Relaxed point defects in Mg8Au6Zn (R-3)

Each is one defect in a periodic cell, named by the atoms that it adds and removes. Nearby atoms may have rearranged, and its site needn't be the most stable one. Unless it was free, the lattice is the bulk crystal's, which may come from another functional.

One Mg vacancy (Au24Mg31Zn4), relaxed in r2SCAN:
59
Lattice="0 8.9734 5.6173 7.7712 -4.4867 5.6173 7.7712 4.4867 -5.6173" pbc="T T T"
Mg 6.494 2.315 -1.938
Mg 10.291 4.467 -1.938
Mg 6.529 6.679 -1.938
Au 9.04 2.225 -0.904
Au 5.178 4.519 -0.904
Au 9.096 6.716 -0.904
Zn 7.78 0.015 0.004
Mg 3.892 2.24 -0.013
Mg 11.657 2.25 -0.013
Zn 3.894 6.715 0.004
Zn 11.64 6.73 0.004
Mg 7.765 8.97 -0.013
Au 2.54 -0.001 0.916
Au 10.32 0.004 0.948
Au 6.508 2.222 0.906
Au 14.273 2.2 0.916
Au 2.614 4.521 0.948
Au 10.364 4.525 0.906
Au 6.441 6.713 0.906
Au 10.379 8.936 0.948
Au 6.5 11.261 0.916
Mg 5.149 0.019 1.931
Mg 12.93 0.005 1.944
Mg 1.311 2.26 1.944
Mg 9.06 2.314 1.936
Mg 12.951 4.45 1.931
Mg 5.245 4.457 1.936
Mg 9.009 6.69 1.936
Mg 5.213 8.991 1.931
Mg 9.073 11.195 1.944
Mg 6.465 -2.208 3.666
Mg 10.357 -0.007 3.687
Mg 6.513 2.244 3.674
Mg 2.586 4.495 3.687
Mg 10.342 4.518 3.674
Mg 6.458 6.698 3.674
Mg 14.221 6.703 3.666
Mg 2.627 8.965 3.666
Mg 10.371 8.973 3.687
Au 9.048 -2.285 4.695
Au 5.156 0.057 4.671
Au 9.12 2.244 4.701
Au 5.155 4.44 4.701
Au 12.915 4.436 4.671
Au 1.268 6.766 4.695
Au 9.039 6.776 4.701
Au 5.243 8.967 4.671
Au 12.997 8.978 4.695
Mg 7.771 0.002 5.626
Mg 7.771 4.487 5.621
Mg 3.887 6.729 5.626
Mg 11.655 6.729 5.626
Au 6.416 2.241 6.541
Au 10.393 4.436 6.541
Au 6.504 6.783 6.541
Mg 9.034 2.243 7.57
Mg 5.197 4.515 7.57
Mg 9.083 6.702 7.57
Zn 7.771 4.487 11.217
